Relaxed surfaces of Ta5Si3N (P63/mcm)

Miller indices refer to the conventional cell with roughly a = 7.4 Å, c = 5.4 Å. A slab's termination, or an adsorbate's site, needn't be the most stable one. Unless it was free, the lattice is the bulk crystal's, which may come from another functional.

A (0001) slab (8 N, 24 Si and 40 Ta atoms), relaxed in PBEsol:
72
Lattice="7.4171 0 0 0 12.8469 0 0 0 25.5955" pbc="T T F"
Ta 0.002 4.31 7.607
Ta 3.714 10.684 7.599
N 0.045 0.007 7.803
Si 3.089 0.039 8.645
Si 5.864 2.621 8.634
Si 2.265 3.814 8.586
Si 6.665 6.499 8.566
Si 2.152 8.973 8.563
Si 5.945 10.183 8.64
Ta 0.829 1.542 8.897
Ta 0.943 11.374 8.894
Ta 5.734 12.784 8.893
Ta 4.651 4.899 9.065
Ta 1.866 6.369 9.056
Ta 4.547 8.006 9.06
Ta 3.711 2.154 9.954
Ta 0.004 8.552 9.968
Ta 0.003 4.298 10.165
N 3.683 6.425 10.227
Ta 3.706 10.692 10.16
N 0.021 0 10.259
Si 4.407 0.019 11.414
Si 1.534 2.614 11.434
Si 1.497 10.216 11.427
Ta 6.559 1.537 11.483
Si 5.204 3.794 11.456
Ta 2.814 4.91 11.515
Si 0.668 6.445 11.474
Ta 5.452 6.412 11.517
Ta 2.829 7.946 11.525
Si 5.235 9.03 11.451
Ta 6.527 11.322 11.488
Ta 1.775 12.834 11.49
Ta 3.717 2.134 12.738
Ta 7.41 8.575 12.746
N 3.704 6.427 12.824
Ta 3.716 10.696 12.849
N 0.004 12.843 12.772
Ta 7.409 4.289 12.857
Ta 5.674 0.011 14.078
Ta 0.895 1.513 14.08
Si 5.922 2.629 14.139
Ta 4.567 4.886 14.112
Ta 1.934 6.436 14.106
Ta 4.599 7.948 14.107
Si 5.891 10.24 14.145
Ta 0.879 11.324 14.07
Si 3.041 12.825 14.122
Si 2.174 3.81 14.161
Si 6.719 6.405 14.181
Si 2.211 9.055 14.168
N 3.687 6.423 15.337
Ta 3.706 2.125 15.431
Ta 0.002 8.579 15.435
N 0.026 12.845 15.368
Ta 7.415 4.27 15.642
Ta 3.705 10.719 15.628
Ta 1.843 0.054 16.539
Ta 6.475 1.524 16.531
Ta 6.579 11.264 16.535
Ta 2.88 4.881 16.699
Ta 5.392 6.486 16.703
Ta 2.765 7.896 16.701
Si 1.444 2.609 17.009
Si 5.262 3.802 16.961
Si 0.619 6.385 16.95
Si 5.181 9.087 16.956
Si 1.557 10.297 17.033
Si 4.46 12.771 17.03
N 3.663 6.417 17.792
Ta 3.707 2.113 17.989
Ta 7.412 8.586 17.997

A (0001) slab (4 N, 12 Si and 20 Ta atoms), relaxed in PBEsol with the first 18 atoms held:
36
Lattice="7.4171 0 0 -3.7086 6.4234 0 0 0 24.2585" pbc="T T F"
N 0 0 10.124
Ta 3.709 2.141 10.124
Ta 0 4.282 10.124
Ta 1.74 0 11.461
Si 4.408 0 11.461
Ta -0.87 1.506 11.461
Si 1.504 2.606 11.461
Si -2.204 3.818 11.461
Ta 2.839 4.917 11.461
N 0 0 12.798
Ta 3.709 2.141 12.798
Ta 0 4.282 12.798
Si 3.009 0 14.135
Ta 5.678 0 14.135
Ta 0.87 1.506 14.135
Si -1.504 2.606 14.135
Si 2.204 3.818 14.135
Ta -2.839 4.917 14.135
Ta 3.709 2.141 7.536
Ta 0 4.282 7.536
N 0 0 7.706
Si 3.008 0 8.66
Si -1.504 2.605 8.66
Si 2.204 3.818 8.66
Ta 5.682 0 8.807
Ta 0.868 1.503 8.807
Ta -2.841 4.921 8.807
N 0 0 15.401
Ta 3.709 2.141 15.646
Ta 0 4.282 15.646
Ta 1.797 0 16.5
Ta -0.899 1.557 16.5
Ta 2.81 4.867 16.5
Si 4.459 0 16.856
Si 1.479 2.561 16.856
Si -2.23 3.862 16.856

A (11-22) slab (10 N, 30 Si and 50 Ta atoms), relaxed in PBEsol:
90
Lattice="9.144 0 0 0 12.8469 0 0 0 24.9261" pbc="T T F"
Si 0.291 0 7.587
Si 8.583 3.841 7.803
Si 8.583 9.006 7.803
Ta 4.73 1.529 8.006
Si 3.456 3.824 7.996
Si 3.456 9.023 7.996
Ta 4.73 11.318 8.006
N 6.142 0 8.083
Ta 1.411 2.253 8.105
Ta 6.018 4.188 8.138
Ta 6.018 8.659 8.138
Ta 1.411 10.594 8.105
N 1.527 6.423 8.201
Si 2.659 0 8.314
Ta 3.596 6.423 8.416
Ta 8.646 6.423 8.396
Ta 7.591 1.507 8.755
Ta 7.591 11.34 8.755
Si 6.171 6.423 9.44
Ta 1.551 4.843 9.688
Ta 1.551 8.004 9.688
Ta 3.039 2.124 10.224
Si 5.653 2.62 10.173
Si 5.653 10.227 10.173
Ta 3.039 10.723 10.224
N 7.647 0 10.317
Ta 7.594 4.323 10.27
Ta 7.594 8.524 10.27
Ta 0.773 0 10.367
Ta 5.482 0 10.394
N 3.032 6.423 10.376
Si 0.45 2.6 10.476
Si 0.45 10.247 10.476
Ta 4.526 4.902 10.911
Ta 4.526 7.945 10.911
Si 8.992 6.423 11.041
Si 3.195 0 11.722
Ta 7.681 1.515 11.885
Ta 7.681 11.331 11.885
Si 2.565 3.801 12.237
Si 2.565 9.046 12.237
Ta 2.38 6.423 12.398
N 0 0 12.463
Ta 4.572 2.131 12.463
Ta 0 4.255 12.463
N 4.572 6.423 12.463
Ta 6.764 6.423 12.528
Ta 0 8.592 12.463
Ta 4.572 10.716 12.463
Si 6.579 3.801 12.689
Si 6.579 9.046 12.689
Ta 1.463 1.515 13.042
Ta 1.463 11.331 13.042
Si 5.949 0 13.204
Si 0.152 6.423 13.885
Ta 4.618 4.902 14.015
Ta 4.618 7.945 14.015
Ta 3.662 0 14.533
Si 8.694 2.6 14.45
Si 8.694 10.247 14.45
N 1.497 0 14.609
Ta 8.371 0 14.559
N 6.112 6.423 14.55
Ta 6.105 2.124 14.702
Ta 1.55 4.323 14.656
Ta 1.55 8.524 14.656
Ta 6.105 10.723 14.702
Si 3.491 2.62 14.753
Si 3.491 10.227 14.753
Ta 7.593 4.843 15.238
Ta 7.593 8.004 15.238
Si 2.973 6.423 15.486
Ta 1.553 1.507 16.171
Ta 1.553 11.34 16.171
Ta 0.498 6.423 16.53
Ta 5.548 6.423 16.51
Si 6.485 0 16.612
N 7.617 6.423 16.726
N 3.002 0 16.843
Ta 7.733 2.253 16.821
Ta 3.126 4.188 16.789
Ta 3.126 8.659 16.789
Ta 7.733 10.594 16.821
Ta 4.414 1.529 16.92
Si 5.688 3.824 16.931
Si 5.688 9.023 16.931
Ta 4.414 11.318 16.92
Si 0.56 3.841 17.123
Si 0.56 9.006 17.123
Si 8.853 0 17.34

A (10-11) slab (12 N, 36 Si and 60 Ta atoms), relaxed in PBEsol:
108
Lattice="9.144 0 0 3.1276 13.5595 0 0 0 27.3567" pbc="T T F"
N 7.703 11.705 7.576
Ta 9.733 11.532 7.91
Ta 5.713 11.575 7.863
Si 5.495 8.962 8.013
Si 9.507 8.955 8.137
Si 8.791 2.268 8.232
Ta 6.178 2.435 8.253
Ta 2.919 9.431 8.269
Si 3.58 2.346 8.548
Si 3.143 12.018 8.452
Ta 1.524 0.575 8.832
Si 6.367 5.15 8.846
Ta 7.455 7.515 8.798
Ta 7.766 13.512 8.799
Ta 1.675 6.821 8.938
N 3.055 5.415 9.532
Ta 7.656 10.49 9.484
Ta 7.624 0.275 9.655
Ta 1.652 3.804 9.717
Ta 4.546 7.049 9.676
N 9.198 12.182 9.719
Si 8.792 5.543 9.821
Ta 4.55 10.239 10.202
Ta 7.565 3.312 10.278
Si 5.98 12.426 10.323
Ta 4.528 4.169 10.544
Si 5.596 1.712 10.637
Si 2.633 8.538 10.673
Ta 10.71 10.948 10.683
Ta 9.151 8.096 10.826
Si 0.435 1.798 10.915
Si 6.541 8.607 10.938
Ta 3.007 1.362 10.952
Ta 2.446 6.091 11.647
N 4.628 6.063 11.616
Ta 6.833 6.083 11.647
Ta 8.564 12.842 11.628
Ta 3.791 12.886 11.73
N 10.76 12.857 11.665
Ta 9.17 4.068 12.236
Si 8.703 10.305 12.233
Si 2.609 3.563 12.288
Ta 6.139 10.802 12.316
Ta 4.646 8.02 12.618
Si 3.558 10.453 12.634
Ta 7.673 1.256 12.659
Si 6.612 3.678 12.693
Si 9.324 6.555 12.948
Ta 4.591 2.022 13.013
Ta 10.68 8.801 12.988
Si 6.341 13.335 13.027
Ta 4.675 5.157 13.606
N 0.005 0.005 13.704
N 6.131 6.775 13.653
Ta 7.603 8.381 13.692
Ta 10.804 11.958 13.665
Ta 1.461 1.623 13.751
Ta 1.544 4.758 14.344
Si 2.923 7.005 14.329
Si 5.955 0.225 14.408
Ta 7.728 11.538 14.369
Si 8.668 3.102 14.664
Ta 7.607 5.524 14.697
Si 5.705 9.886 14.723
Ta 4.617 12.32 14.739
Ta 3.125 9.537 15.04
Ta 6.11 2.712 15.121
Si 3.527 3.217 15.069
Si 9.705 10.034 15.123
Ta 5.472 7.454 15.626
N 1.508 0.716 15.741
Ta 3.689 0.688 15.709
Ta 8.447 0.697 15.709
N 7.647 7.482 15.692
Ta 9.844 7.498 15.729
Si 5.701 4.981 16.441
Ta 3.129 5.418 16.405
Si 2.722 11.732 16.419
Ta 9.256 12.243 16.531
Si 9.683 5.067 16.72
Ta 7.697 9.391 16.674
Si 6.63 11.801 16.684
Ta 1.608 2.61 16.813
Si 3.283 7.913 17.034
Ta 7.715 3.468 17.079
Ta 4.713 10.101 17.155
Si 6.488 1.236 17.536
Ta 4.484 2.975 17.64
N 9.209 8.157 17.637
Ta 7.656 6.505 17.701
Ta 4.718 13.29 17.681
N 3.081 1.365 17.824
Ta 10.752 9.849 17.873
Ta 7.588 13.518 18.419
Si 8.912 1.63 18.51
Ta 4.612 6.205 18.524
Ta 10.641 6.827 18.558
Ta 10.952 12.824 18.559
Si 2.556 4.434 18.809
Si 6.121 8.321 18.905
Ta 9.102 4.345 19.104
Si 6.489 4.511 19.125
Ta 6.344 10.908 19.088
Si 8.9 11.384 19.219
Si 3.768 11.377 19.344
Ta 8.674 8.807 19.446
Ta 3.55 8.764 19.493
N 10.705 8.634 19.781

A (11-21) slab (8 N, 24 Si and 40 Ta atoms), relaxed in PBEsol with the first 25 atoms held:
72
Lattice="9.144 0 0 0.1193 9.1432 0 0 0 26.903" pbc="T T F"
N 0 0 12.021
Ta 6.136 3.048 12.021
Ta 3.128 6.095 12.021
Ta 9.187 6.951 11.974
Ta 7.07 9.095 11.974
Ta 2.193 0.048 12.068
Ta 0.076 2.192 12.068
Ta 3.051 3.012 12.877
Si 4.786 1.063 13.071
Si 1.125 4.772 13.071
Si 5.13 5.063 13.358
N 1.564 1.543 13.545
Ta 7.7 4.591 13.545
Ta 4.691 7.639 13.545
Si 7.261 7.167 13.732
Si 7.485 2.024 14.019
Si 2.122 7.458 14.019
Ta 0.076 0.075 14.213
Ta 3.051 0.895 15.022
Ta 0.935 3.039 15.022
Ta 6.136 0.039 15.069
N 3.128 3.087 15.069
Ta 5.32 3.135 15.116
Ta 3.204 5.279 15.116
Ta 0.119 6.135 15.069
Ta 7.763 0.932 7.61
Si 1.209 1.193 7.563
Ta 1.034 7.75 7.61
N 4.531 4.472 7.714
Si 5.199 1.317 7.877
Si 1.385 5.182 7.877
Ta 3.186 3.144 8.318
Ta 9.095 3.06 8.847
Ta 3.178 9.054 8.847
Ta 6.099 3.979 8.929
Ta 4.058 6.046 8.929
N 6.224 6.143 8.957
Ta 8.382 6.145 9.141
Ta 6.253 8.301 9.141
Ta 9.237 9.117 9.794
Si 7.131 1.721 9.983
Si 1.813 7.108 9.983
Si 1.925 1.9 10.225
Ta 4.534 1.532 10.467
Ta 1.591 4.513 10.467
N 7.734 7.633 10.521
Si 4.183 4.129 10.721
Si 8.154 4.352 10.951
Si 4.458 8.096 10.951
Ta 6.208 6.127 11.206
Ta 6.193 6.112 15.873
Si 7.945 4.154 16.111
Si 4.258 7.89 16.111
Si 8.256 8.149 16.393
Ta 7.736 1.593 16.567
N 4.678 4.617 16.55
Ta 1.694 7.715 16.567
Si 1.197 1.181 16.86
Ta 3.134 3.093 17.236
Si 5.162 1.465 17.355
Si 1.532 5.143 17.355
Ta 6.188 3.961 17.917
Ta 4.042 6.135 17.917
Ta 8.339 6.142 17.995
Ta 6.25 8.258 17.995
Ta 9.154 3.182 18.22
N 6.206 6.125 18.188
Ta 3.302 9.112 18.22
Ta 9.2 9.08 18.717
Si 7.043 1.64 19.085
Si 1.732 7.021 19.085
Si 1.85 1.826 19.25

A (10-12) slab (10 N, 30 Si and 50 Ta atoms), relaxed in PBEsol:
90
Lattice="7.4171 0 0 0 13.9155 0 0 0 27.2427" pbc="T T F"
Si 4.48 12.564 7.598
Ta 3.563 1.034 7.933
Ta 1.802 12.515 7.927
Ta 0.012 7.942 7.961
Si 1.547 9.913 8.184
Si 2.109 3.125 8.424
Ta 6.557 11.096 8.416
Ta 4.469 4.217 8.498
Si 5.889 1.977 8.648
Si 5.195 8.854 8.623
N 0.018 13.016 8.687
N 3.726 6.042 8.773
Ta 0.877 0.978 9.4
Ta 7.306 3.995 9.412
Ta 2.851 7.854 9.444
Ta 3.72 10.844 9.379
Si 0.712 6.424 9.823
Ta 5.7 13.51 9.908
Ta 5.485 6.548 9.963
Si 3.061 13.438 9.975
Ta 3.71 2.024 10.341
Ta 0 8.965 10.31
Ta 2.816 5.094 10.588
Ta 0.917 12.066 10.625
Si 5.215 4.087 11.008
Si 5.909 11.037 10.96
N 7.41 0.037 11.185
N 3.718 7.001 11.208
Si 1.471 2.938 11.307
Si 2.224 9.87 11.315
Ta 6.522 1.93 11.84
Ta 0.005 4.997 11.929
Ta 4.596 8.899 11.852
Ta 3.71 11.924 11.947
Ta 1.755 0.535 12.371
Si 4.41 0.515 12.379
Ta 1.956 7.497 12.398
Si 6.726 7.484 12.374
Ta 3.677 3.005 12.817
Ta 0.028 9.974 12.814
Ta 4.581 6.08 12.964
Ta 6.549 13.04 12.978
Si 2.189 5.074 13.404
Si 1.519 12.035 13.423
N 0 1.028 13.621
N 3.709 7.985 13.621
Si 5.898 3.935 13.82
Si 5.228 10.896 13.838
Ta 0.868 2.93 14.264
Ta 2.837 9.89 14.278
Ta 7.389 5.997 14.428
Ta 3.74 12.966 14.426
Ta 5.461 8.473 14.844
Si 3.007 1.54 14.864
Ta 5.662 1.521 14.872
Si 0.691 8.486 14.869
Ta 3.707 4.046 15.296
Ta 7.412 10.973 15.314
Ta 0.895 0.125 15.402
Ta 2.822 7.072 15.391
Si 5.193 6.101 15.928
Si 5.946 13.032 15.936
N 3.7 8.97 16.035
N 0.007 2.018 16.057
Si 2.202 11.883 16.235
Si 1.508 4.933 16.283
Ta 6.5 3.905 16.618
Ta 4.601 10.877 16.654
Ta 3.707 0.031 16.902
Ta 0 7.006 16.933
Ta 1.718 2.461 17.334
Si 4.356 2.532 17.267
Ta 1.932 9.422 17.279
Si 6.705 9.546 17.42
Ta 6.54 1.077 17.843
Ta 4.566 8.117 17.798
Ta 0.111 11.976 17.83
Ta 3.697 5.127 17.864
N 3.691 9.929 18.47
Si 1.529 0.078 18.594
N 7.4 2.955 18.555
Si 2.222 7.116 18.619
Ta 2.948 11.753 18.745
Ta 0.86 4.874 18.827
Si 5.308 12.846 18.818
Si 5.87 6.057 19.059
Ta 3.854 1.022 19.31
Ta 5.616 3.455 19.316
Ta 7.405 8.028 19.282
Si 2.937 3.406 19.645

A (10-10) slab (4 N, 12 Si and 20 Ta atoms), relaxed in PBEsol:
36
Lattice="5.3477 0 0 0 7.4171 0 0 0 26.535" pbc="T T F"
Si 4.011 1.492 7.411
Si 1.337 5.925 7.411
Ta 0 3.709 7.941
Ta 2.674 3.709 7.941
Ta 1.337 0.911 8.538
Ta 4.011 6.506 8.538
N 0 0 10.049
N 2.674 0 10.049
Si 1.337 3.026 10.043
Si 4.011 4.391 10.043
Ta 4.011 1.721 10.084
Ta 1.337 5.696 10.084
Ta 1.337 0.875 11.549
Ta 4.011 6.542 11.549
Ta 0 3.709 12.195
Ta 2.674 3.709 12.195
Si 4.011 1.501 12.667
Si 1.337 5.916 12.667
Si 1.337 2.207 13.868
Si 4.011 5.21 13.868
Ta 0 0 14.34
Ta 2.674 0 14.34
Ta 4.011 2.834 14.986
Ta 1.337 4.583 14.986
Si 4.011 0.682 16.492
Ta 1.337 1.987 16.451
N 0 3.709 16.486
N 2.674 3.709 16.486
Ta 4.011 5.43 16.451
Si 1.337 6.735 16.492
Ta 4.011 2.797 17.996
Ta 1.337 4.62 17.996
Ta 0 0 18.594
Ta 2.674 0 18.594
Si 1.337 2.216 19.124
Si 4.011 5.201 19.124

A (21-32) slab (12 N, 36 Si and 60 Ta atoms), relaxed in PBEsol:
108
Lattice="9.144 0 0 2.8889 15.5019 0 0 0 25.0855" pbc="T T F"
Ta 7.424 4.668 7.538
Si 7.428 7.417 7.468
Si 4.806 4.388 7.59
Si 2.333 10.824 7.682
Ta 9.437 12.286 7.757
Si 0.847 4.549 7.855
Ta 9.229 9.25 7.917
Ta 2.723 13.528 7.939
N 9.002 0.159 7.97
N 1.465 7.742 8.144
Si 7.244 11.061 8.185
Ta 6.878 0.002 8.338
Ta 1.9 0.206 8.39
Ta 2.898 2.941 8.561
Ta 2.781 6.304 8.632
Si 4.592 8.267 8.589
Ta 4.711 10.847 8.621
Ta 8.942 2.242 8.676
Si 4.404 0.794 8.837
Ta 7.399 13.672 9.104
Ta 5.988 6.077 9.182
Ta 9.077 6.793 9.44
Si 4.818 13.322 9.357
Ta 5.988 2.835 9.467
Si 9.909 13.523 9.843
N 7.501 1.261 9.896
Ta 2.118 8.974 9.875
Ta 6.819 9.005 9.885
N 9.061 8.981 9.922
Si 7.95 4.493 10.035
Si 4.032 4.657 10.276
Ta 2.803 11.903 10.286
Ta 11.899 15.198 10.327
Ta 1.455 4.241 10.427
Ta 8.903 11.145 10.379
Si 1.623 1.673 10.484
Si 4.315 9.8 10.997
Ta 5.964 15.004 11.011
Ta 4.449 7.174 11.053
Ta 6.013 0.313 11.193
Si 1.859 6.711 11.198
Ta 5.941 11.791 11.251
Si 7.03 6.902 11.445
N 5.973 2.419 11.649
Ta 8.175 2.39 11.622
N 7.42 10.175 11.646
Ta 3.815 2.469 11.726
Si 7.94 13.408 11.702
Ta 8.932 8.617 12.033
Si 3.982 13.6 12.011
Ta 5.936 4.563 12.111
Si 10.684 10.575 12.203
Ta 9.009 5.377 12.257
Ta 10.512 13.186 12.256
Ta 1.401 0.634 12.829
Ta 2.905 8.443 12.829
Si 1.23 3.245 12.882
Ta 5.977 9.257 12.975
Si 7.931 0.22 13.075
Ta 2.982 5.203 13.052
Si 3.974 0.412 13.383
N 4.493 3.645 13.439
N 5.94 11.401 13.436
Ta 8.099 11.351 13.36
Ta 3.738 11.43 13.463
Si 4.884 6.918 13.64
Ta 5.973 2.029 13.834
Si 10.054 7.109 13.887
Ta 5.901 13.507 13.893
Ta 7.465 6.646 14.033
Si 7.599 4.02 14.089
Ta 8.838 14.318 14.074
Si 10.29 12.147 14.601
Ta 3.01 2.675 14.706
Ta 10.458 9.579 14.659
Ta 9.111 1.917 14.799
Si 7.881 9.163 14.81
Ta 2.904 14.124 14.758
Si 3.964 9.327 15.051
Si 2.005 0.297 15.243
N 2.852 4.839 15.164
Ta 5.094 4.815 15.2
Ta 9.796 4.846 15.21
N 4.413 12.559 15.189
Ta 2.836 7.028 15.645
Ta 5.925 10.986 15.618
Si 7.095 0.498 15.728
Ta 5.926 7.743 15.904
Ta 4.514 0.148 15.982
Si 7.51 13.026 16.248
Ta 2.971 11.578 16.409
Ta 7.202 2.973 16.465
Si 7.322 5.553 16.496
Ta 9.132 7.516 16.453
Ta 9.016 10.879 16.525
Ta 10.014 13.615 16.695
Ta 5.035 13.818 16.747
Si 4.67 2.759 16.9
N 1.304 6.079 16.941
Ta 9.19 0.292 17.147
N 2.912 13.661 17.116
Ta 2.685 4.571 17.168
Si 1.922 9.272 17.231
Ta 2.477 1.534 17.329
Si 9.58 2.996 17.403
Ta 4.489 9.152 17.548
Si 7.108 9.432 17.496
Si 4.486 6.403 17.617

A (21-31) slab (10 N, 30 Si and 50 Ta atoms), relaxed in PBEsol with the first 31 atoms held:
90
Lattice="9.144 0 0 3.2469 12.6042 0 0 0 25.6093" pbc="T T F"
Ta 5.32 3.79 10.8
Si 8.257 8.968 10.839
Ta 6.179 6.862 10.869
Si 5.249 11.452 10.902
Ta 10.827 8.556 11.134
Ta 3.051 1.594 11.25
Ta 6.136 0.775 11.503
Si 7.914 5.017 11.527
N 4.691 5.598 11.871
Si 10.613 6.179 12.215
Ta 3.247 10.422 12.24
Ta 6.331 9.603 12.492
Ta 7.7 2.641 12.608
Si 7.38 12.349 12.841
Si 1.125 2.228 12.904
Ta 3.204 4.335 12.874
Ta 4.062 7.407 12.942
Si 8.138 0.097 13.05
N 6.255 7.464 12.977
Ta 8.448 7.522 13.011
Si 5.13 2.58 13.112
Ta 9.306 10.594 13.079
Ta 4.811 12.288 13.345
Ta 6.179 5.326 13.461
Ta 9.263 4.507 13.714
Si 11.041 8.75 13.738
N 7.819 9.331 14.082
Si 4.596 9.912 14.426
Ta 3.128 1.55 14.45
Ta 6.212 0.731 14.703
Ta 1.683 6.373 14.819
N 10.788 10.761 7.73
Si 7.635 11.544 7.791
Ta 6.111 2.741 7.975
Ta 9.17 2.196 8.307
Si 10.19 4.717 8.317
Si 4.856 4.917 8.303
Ta 4.9 7.429 8.379
Si 7.479 7.558 8.387
N 0.063 0.078 8.479
Si 2.333 7.825 8.65
Ta 9.441 9.657 8.636
Ta 10.315 12.579 8.578
Ta 2.159 0.055 8.726
Ta 3.063 3.104 8.799
Ta 7.554 4.928 8.866
Ta 3.214 10.559 9.028
Si 4.634 1.073 9.071
Ta 6.247 9.695 9.201
N 1.524 1.871 9.76
Ta 9.364 6.668 9.91
Si 7.482 2.524 10.06
Ta 3.226 5.888 10.252
Ta 7.833 11.483 10.434
Si 4.264 8.619 10.591
Ta 9.198 0.595 10.708
Si 10.421 11.136 10.732
N 3.14 3.716 10.813
Ta 10.094 3.716 10.783
Si 7.258 3.525 15.053
Si 4.314 6.061 15.15
Ta 6.314 8.054 15.129
Ta 7.161 11.119 15.117
N 9.363 11.211 15.147
Ta 9.203 1.761 15.246
Si 2.099 3.811 15.231
Ta 11.563 11.226 15.173
Si 8.229 6.303 15.357
Ta 4.685 3.471 15.501
Ta 9.291 9.039 15.714
Si 5.021 12.421 15.892
Ta 3.115 8.275 16.065
N 7.729 0.488 16.203
Ta 9.266 4.375 16.821
Ta 6.228 5.219 16.803
Si 4.647 1.257 16.863
Ta 4.947 10.017 17.086
Ta 9.441 11.829 17.148
Ta 7.101 2.317 17.244
Ta 3.067 5.279 17.227
Ta 2.228 2.288 17.282
Si 10.161 6.98 17.336
N 9.245 2.34 17.505
Si 5.003 7.382 17.584
Ta 7.587 7.501 17.571
Si 7.647 10.016 17.642
Ta 0.083 0.168 17.651
Si 11.474 10.248 17.651
Ta 6.401 12.205 17.965
Si 4.712 3.393 18.142

A (21-31) slab (20 N, 60 Si and 100 Ta atoms), relaxed in PBEsol:
180
Lattice="13.0157 0 0 -4.5621 17.7098 0 0 0 25.9534" pbc="T T F"
N 10.807 1.102 7.74
Si 10.692 4.36 7.766
Si 8.499 13.037 7.819
Ta 1.842 3.61 8.126
Ta -0.434 12.48 8.106
Si 3.64 5.373 8.236
Si 4.803 0.134 8.312
Ta 2.122 0.462 8.323
Si 6.901 3.488 8.345
Si 2.49 9.001 8.28
Ta -0.205 9.355 8.306
Si 4.626 12.331 8.338
Si 1.398 14.215 8.287
Ta 6.094 5.95 8.374
Ta 3.849 14.803 8.36
N 10.703 8.868 8.461
N -4.495 17.652 8.491
Ta 12.456 1.98 8.592
Ta 9.401 2.12 8.65
Si 6.018 8.571 8.624
Si 3.603 17.385 8.644
Ta 11.232 6.799 8.716
Ta 10.201 10.914 8.686
Ta 8.977 15.61 8.739
Ta 4.384 2.773 8.797
Ta 1.44 6.654 8.796
Ta 7.134 10.976 8.753
Ta 2.103 11.613 8.802
Ta -0.809 15.498 8.827
Si -0.229 4.689 8.939
Si -2.457 13.537 9.04
Ta 6.441 17.232 9.035
Ta 8.625 5.232 9.204
Ta 8.737 8.362 9.18
Ta 6.39 14.062 9.157
N -0.146 7.823 9.765
Ta 4.237 10.264 9.84
N -2.402 16.646 9.792
Ta 6.504 1.427 9.867
Si 2.128 2.139 10.098
Si -0.18 11.025 10.098
Ta 4.218 7.193 10.177
Ta 1.936 16.044 10.222
Ta 10.727 4.133 10.429
Ta 8.456 12.997 10.476
Si 7.104 6.891 10.596
Si 4.849 15.742 10.569
Ta 0.573 0.057 10.714
Ta -1.726 8.945 10.72
Si 11.127 1.54 10.762
Si 8.331 3.138 10.818
Ta 2.752 4.621 10.791
Ta 5.946 4.574 10.813
N 2.076 6.704 10.781
Ta 1.536 8.844 10.769
Si 8.812 10.412 10.777
Si 6.051 11.995 10.82
Ta 3.668 13.424 10.794
Ta 0.467 13.473 10.823
N -0.191 15.56 10.819
Ta -0.726 17.689 10.801
Si 10.046 6.615 10.926
Si 7.761 15.473 10.919
Ta 8.714 0.532 11.124
Ta 6.419 9.386 11.17
Ta 0.069 3.182 11.322
Ta -0.033 6.284 11.255
Ta -2.291 15.132 11.302
Si 4.534 2.457 11.413
Si 2.264 11.305 11.406
Ta -2.23 12.033 11.396
N 4.355 5.72 11.805
N 2.079 14.56 11.814
Si 4.044 8.977 12.137
Si 6.357 0.115 12.173
Ta 8.589 8.299 12.288
Ta 6.309 17.148 12.272
Ta 8.556 5.122 12.534
Ta 6.293 13.968 12.527
Ta 2.196 2.046 12.615
Ta -0.078 10.911 12.62
Si 11.531 4.758 12.844
Ta 2.736 6.807 12.836
Ta 5.904 6.777 12.915
Si 0.191 8.269 12.934
Si 9.254 13.623 12.897
Ta 3.633 15.63 12.902
Ta 0.483 15.655 12.877
Si -0.208 1.062 12.988
N 6.501 4.66 12.987
Si -2.472 9.905 13.019
Ta 4.831 11.397 13.039
N 4.233 13.514 12.966
Si -2.073 17.112 12.965
Ta 7.102 2.544 13.052
Ta 10.252 2.519 13.077
Si 1.481 4.551 13.057
Ta 7.998 11.367 13.117
Si -0.796 13.416 13.109
Ta 10.813 7.263 13.334
Ta 8.538 16.128 13.339
Ta 4.442 4.206 13.427
Ta 2.178 13.052 13.419
Ta 4.425 1.026 13.682
Ta 2.146 9.875 13.666
Si 8.94 0.349 13.781
Si 6.69 9.197 13.816
N 8.656 3.615 14.14
N 6.38 12.454 14.148
Si 8.471 6.87 14.548
Si 6.201 15.717 14.54
Ta -0.051 6.141 14.557
Ta -2.35 14.992 14.631
Ta 0.01 3.043 14.651
Ta -2.248 11.891 14.698
Ta 4.316 8.788 14.784
Ta 2.021 17.642 14.829
Si 2.974 2.701 15.034
Si 0.689 11.56 15.028
N 10.925 2.615 15.134
Ta 10.268 4.702 15.13
Si 4.684 6.179 15.133
Ta 4.789 13.6 15.14
Si 2.404 15.036 15.135
Ta 1.708 0.407 15.239
Ta 11.46 0.485 15.152
Ta 7.066 4.75 15.16
Si 1.923 7.763 15.176
Ta -0.555 9.229 15.234
Ta 9.199 9.33 15.184
N 8.659 11.47 15.173
Ta 7.983 13.553 15.162
Si -0.393 16.634 15.191
Si 5.886 2.432 15.384
Si 3.631 11.283 15.357
Ta 2.278 5.177 15.477
Ta 0.008 14.042 15.524
Ta 8.799 2.13 15.732
Ta 6.517 10.981 15.776
Si 10.915 7.149 15.856
Si 8.607 16.035 15.855
Ta 6.497 7.91 16.113
Ta 4.23 16.748 16.087
N 0.121 1.528 16.161
N -2.135 10.351 16.188
Ta 2.109 12.942 16.749
Ta 4.344 4.112 16.796
Ta 1.998 9.812 16.774
Ta 4.293 0.942 16.918
Si 0.176 4.637 16.914
Si -2.052 13.485 17.014
Ta 11.544 2.677 17.127
Ta 1.757 2.564 17.214
Ta 8.632 6.562 17.151
Ta 3.601 7.198 17.2
Ta -0.498 11.375 17.238
Ta 9.295 11.521 17.158
Ta 6.35 15.401 17.156
Si 7.132 0.789 17.309
Ta 0.534 7.26 17.268
Si 4.717 9.603 17.33
Ta 1.334 16.055 17.304
Ta -1.722 16.194 17.362
N 2.214 0.522 17.462
N 0.032 9.306 17.493
Ta 0.16 0.002 17.631
Si 10.493 0.331 17.642
Ta 6.886 3.371 17.593
Si 6.109 5.843 17.616
Ta -2.076 8.819 17.647
Ta 4.64 12.225 17.579
Si 3.834 14.686 17.609
Si 9.337 3.96 17.667
Si 8.244 9.173 17.673
Si 7.094 12.801 17.717
Ta 11.168 5.694 17.848
Ta 8.893 14.564 17.827
Si 2.236 5.137 18.134
Si 0.043 13.814 18.187
N -0.072 17.072 18.213
